Relaxed structures from a DFT study of gaseous ZrF4(SMe2); name: (dimethyl sulfide)tetrafluorozirconium

They can include metastable forms and fragments. An ion may have rearranged or come apart. Learned potentials proposed many of the starting structures.

The neutral form of ZrF4(SMe2) (2 C, 4 F, 6 H, 1 S and 1 Zr atoms, singlet), relaxed in ωB97X-D3(BJ):
14
pbc="F F F"
Zr -1.1 -1.652 0.618
F -0.398 -1.399 2.388
F -2.693 -0.73 0.064
F -1.765 -3.44 0.77
F 0.227 -1.875 -0.758
C 1.583 0.736 0.635
S -0.189 0.972 0.464
C -0.332 1.284 -1.298
H 1.929 -0.054 -0.044
H 1.764 0.434 1.676
H 2.11 1.678 0.432
H -1.405 1.338 -1.526
H 0.142 2.242 -1.551
H 0.126 0.465 -1.87

The cation of ZrF4(SMe2) (2 C, 4 F, 6 H, 1 S and 1 Zr atoms, charge +1, doublet), relaxed in ωB97X-D3(BJ):
14
pbc="F F F"
Zr 0.744 -2.873 0.849
F 1.445 -3.671 -0.707
F -0.86 -3.691 1.406
F 2.021 -2.816 2.234
F 0.319 -1.021 0.382
C -1.126 1.733 0.708
S 0.542 1.685 0.125
C 0.35 1.398 -1.609
H -1.605 0.768 0.477
H -1.659 2.55 0.195
H -1.101 1.908 1.792
H -0.204 2.244 -2.048
H 1.351 1.322 -2.052
H -0.216 0.465 -1.751

The anion of ZrF4(SMe2) (2 C, 4 F, 6 H, 1 S and 1 Zr atoms, charge -1, doublet), relaxed in ωB97X-D3(BJ):
14
pbc="F F F"
Zr -1.326 0.842 0.376
F -2.403 2.276 -0.361
F -2.535 -0.375 1.336
F -0.818 1.721 2.069
F -1.378 -0.347 -1.211
C 1.45 0.28 -1.691
S 1.137 1.222 -0.174
C 0.322 -1.434 1.404
H 0.729 0.534 -2.48
H 1.372 -0.801 -1.502
H 2.468 0.504 -2.048
H -0.342 -1.935 0.696
H -0.076 -1.044 2.344
H 1.4 -1.444 1.241

The neutral form of ZrF3(SMe2) (2 C, 3 F, 6 H, 1 S and 1 Zr atoms, doublet), relaxed in ωB97X-D3(BJ):
13
pbc="F F F"
Zr -0.356 1.753 -1.283
F -2.259 1.37 -1.178
F 1.1 0.562 -1.782
F -0.063 3.52 -2.006
C 1.292 -0.218 1.266
S -0.43 0.166 0.927
C -0.958 -1.357 0.127
H 1.742 0.676 1.72
H 1.817 -0.459 0.332
H 1.35 -1.052 1.978
H -0.315 -1.576 -0.738
H -0.926 -2.188 0.845
H -1.992 -1.197 -0.207

The cation of ZrF3(SMe2) (2 C, 3 F, 6 H, 1 S and 1 Zr atoms, charge +1, singlet), relaxed in ωB97X-D3(BJ):
13
pbc="F F F"
Zr -0.579 -0.279 1.963
F 1.255 0.078 2.12
F -1.691 1.078 2.61
F -1.058 -2.045 2.352
C 0.509 -1.254 -1.098
S -0.81 -0.119 -0.607
C -0.067 1.506 -0.877
H 0.158 -2.275 -0.889
H 0.658 -1.142 -2.181
H 1.443 -1.041 -0.561
H 0.08 1.63 -1.958
H -0.788 2.259 -0.527
H 0.891 1.604 -0.348

The anion of ZrF3(SMe2) (2 C, 3 F, 6 H, 1 S and 1 Zr atoms, charge -1, singlet), relaxed in ωB97X-D3(BJ):
13
pbc="F F F"
Zr 0.529 0.971 -2.044
F -1.211 0.079 -2.401
F 1.526 1.024 -3.723
F 1.462 2.142 -0.733
C 0.717 0.297 1.603
S -0.71 0.494 0.536
C -1.252 -1.209 0.381
H 1.195 1.283 1.665
H 1.431 -0.399 1.14
H 0.416 -0.05 2.604
H -0.432 -1.823 -0.019
H -1.605 -1.6 1.348
H -2.067 -1.209 -0.355
